Relaxed surfaces of Y2ZrN3 (P-3m1)

Miller indices refer to the conventional cell with roughly a = 3.3 Å, c = 8.2 Å. A slab's termination, or an adsorbate's site, needn't be the most stable one. Unless it was free, the lattice is the bulk crystal's, which may come from another functional.

A (10-12) slab (15 N, 10 Y and 5 Zr atoms), relaxed in PBEsol:
30
Lattice="3.3389 0 0 0 10.0839 0 0 0 24.9225" pbc="T T F"
Y 1.669 1.705 7.722
N 0 3.409 7.722
Y 1.669 5.106 7.766
N 0 9.944 7.752
N 0 6.866 7.855
Zr 1.669 8.416 7.937
N 1.669 1.731 10.015
N 1.669 8.359 10.018
Y 0 0.063 10.125
Y 0 3.44 10.107
N 1.669 5.184 10.095
Zr 0 6.727 10.154
N 0 6.695 12.408
N 0 0.067 12.461
Y 1.669 1.784 12.472
N 0 3.523 12.514
Zr 1.669 5.109 12.461
Y 1.669 8.434 12.45
Y 0 0.071 14.798
Zr 0 3.491 14.769
N 1.669 5.034 14.827
Y 0 6.778 14.815
N 1.669 1.859 14.904
N 1.669 8.487 14.907
Zr 1.669 1.802 16.986
N 0 3.352 17.067
N 0 0.274 17.171
Y 1.669 5.112 17.157
N 0 6.809 17.201
Y 1.669 8.513 17.201

A (10-13) slab (18 N, 12 Y and 6 Zr atoms), relaxed in PBEsol with the first 14 atoms held:
36
Lattice="3.3389 0 0 1.6694 11.9788 0 0 0 26.8554" pbc="T T F"
Y 1.669 10.208 11.229
N 3.339 11.929 11.638
Zr 3.339 1.509 11.877
N 1.669 3.068 12.117
Y 3.339 4.788 12.526
N 1.669 6.451 12.875
Y 3.339 8.114 13.223
N 1.669 9.835 13.632
Zr 3.339 11.394 13.872
N 3.339 0.974 14.111
Y 1.669 2.694 14.52
N 3.339 4.357 14.869
Y 1.669 6.02 15.217
N 3.339 7.741 15.626
N 1.669 4.374 7.902
Zr 3.339 5.618 8.071
N 1.669 7.293 8.264
Y 3.339 8.974 8.537
N 1.669 10.672 8.924
Y 1.669 0.309 9.25
N 3.339 1.982 9.709
Zr 1.669 3.53 9.789
N 3.339 5.15 10.138
Y 1.669 6.908 10.576
N 3.339 8.559 10.823
Zr 1.669 9.348 15.812
N 3.339 10.86 16.154
Y 3.339 0.601 16.493
N 1.669 2.257 17.034
Y 3.339 4.026 17.261
N 1.669 5.745 17.533
Zr 3.339 7.274 17.671
N 1.669 8.76 18.053
Y 3.339 10.38 18.427
N 3.339 0.102 18.855
Y 1.669 1.565 19.194

A (10-14) slab (21 N, 14 Y and 7 Zr atoms), relaxed in PBEsol:
42
Lattice="3.3389 0 0 0 14.2134 0 0 0 26.5405" pbc="T T F"
Y 1.669 1.101 7.682
N 1.669 8.128 8.089
N 0 2.496 8.24
Zr 0 9.333 8.401
N 1.669 10.96 8.803
Y 1.669 4.11 8.906
Y 0 12.548 9.21
N 0 5.605 9.577
N 1.669 0.116 9.699
Zr 1.669 7.101 9.882
N 0 8.643 10.42
Y 0 1.673 10.492
N 1.669 3.321 11.1
Y 1.669 10.316 11.053
N 0 11.941 11.496
Zr 0 4.796 11.682
N 1.669 6.296 12.124
Y 1.669 13.529 12.078
Y 0 7.925 12.719
N 0 0.936 12.762
Zr 1.669 2.448 13.27
N 1.669 9.555 13.27
N 0 3.961 13.778
Y 0 11.185 13.821
N 1.669 12.814 14.417
Y 1.669 5.581 14.462
Zr 0 0.1 14.859
N 0 7.169 15.044
N 1.669 1.576 15.441
Y 1.669 8.793 15.487
Y 0 3.224 16.048
N 0 10.467 16.12
Zr 1.669 12.008 16.658
N 1.669 4.781 16.842
N 0 13.505 16.964
Y 0 6.562 17.33
Y 1.669 0.786 17.634
N 1.669 8.15 17.738
Zr 0 9.776 18.139
N 0 2.401 18.301
N 1.669 10.982 18.451
Y 1.669 3.795 18.859

A (10-11) slab (30 N, 20 Y and 10 Zr atoms), relaxed in PBEsol with the first 22 atoms held:
60
Lattice="6.6778 0 0 1.6694 8.7523 0 0 0 28.946" pbc="T T F"
Zr 3.339 5.886 12.191
Zr 6.678 5.886 12.191
N 1.669 4.39 12.689
N 5.008 4.39 12.689
Y 3.339 2.672 13.108
Y 6.678 2.672 13.108
N 1.669 1.033 13.556
N 5.008 1.033 13.556
Y 1.669 8.146 14.003
Y 5.008 8.146 14.003
N 3.339 6.428 14.423
N 6.678 6.428 14.423
Zr 1.669 4.931 14.92
Zr 5.008 4.931 14.92
N 3.339 3.434 15.418
N 6.678 3.434 15.418
Y 1.669 1.716 15.838
Y 5.008 1.716 15.838
N 3.339 0.077 16.285
N 6.678 0.077 16.285
Y 3.339 7.19 16.732
Y 6.678 7.19 16.732
Y 6.677 4.248 7.621
N 1.509 2.831 8.137
N 5.164 2.833 8.141
Y 3.346 1.438 8.469
Y 6.674 1.2 8.582
N 3.351 8.292 9.063
N 6.639 8.333 9.064
Zr 1.702 6.878 9.633
Zr 4.989 6.942 9.599
N 6.687 5.312 9.75
N 3.326 5.453 10.054
Y 1.682 3.662 10.309
Y 4.99 3.678 10.306
N 3.338 2.013 10.711
N 6.678 1.982 10.803
Y 1.676 0.415 11.293
Y 5.002 0.406 11.29
N 1.66 7.405 11.671
N 5.02 7.412 11.665
N 1.681 5.513 17.2
N 4.997 5.507 17.209
Zr 3.347 4.022 17.582
Zr 6.669 4.006 17.583
N 1.665 2.488 18.113
N 5.012 2.445 18.186
Y 3.379 0.681 18.613
Y 6.642 0.693 18.608
N 6.68 7.761 18.96
N 3.335 7.937 19.346
Y 1.645 6.216 19.457
Y 5.028 6.171 19.486
N 3.376 4.506 19.788
N 6.648 4.535 19.812
Zr 1.671 3.117 20.103
Zr 5.003 2.964 20.21
N 3.205 1.709 20.723
N 6.816 1.709 20.726
Y 1.668 0.291 21.349

A (10-11) slab (15 N, 10 Y and 5 Zr atoms), relaxed in PBEsol with the first 11 atoms held:
30
Lattice="3.3389 0 0 1.6694 8.7523 0 0 0 28.5261" pbc="T T F"
Zr 3.339 5.886 12.191
N 1.669 4.39 12.689
Y 3.339 2.672 13.108
N 1.669 1.033 13.556
Y 1.669 8.146 14.003
N 3.339 6.428 14.423
Zr 1.669 4.931 14.92
N 3.339 3.434 15.418
Y 1.669 1.716 15.838
N 3.339 0.077 16.285
Y 3.339 7.19 16.732
Y 3.339 4.501 7.696
N 1.669 3.023 8.086
Y 3.339 1.305 8.574
N 3.339 8.378 9.067
Zr 1.669 6.946 9.553
N 3.339 5.338 9.879
Y 1.669 3.672 10.398
N 3.339 1.986 10.762
Y 1.669 0.388 11.304
N 1.669 7.387 11.676
N 1.669 5.467 17.175
Zr 3.339 3.987 17.623
N 1.669 2.473 18.133
Y 3.339 0.644 18.73
N 3.339 7.753 18.949
Y 1.669 6.199 19.462
N 3.339 4.608 19.707
Zr 1.669 2.981 20.225
N 3.339 1.87 20.587
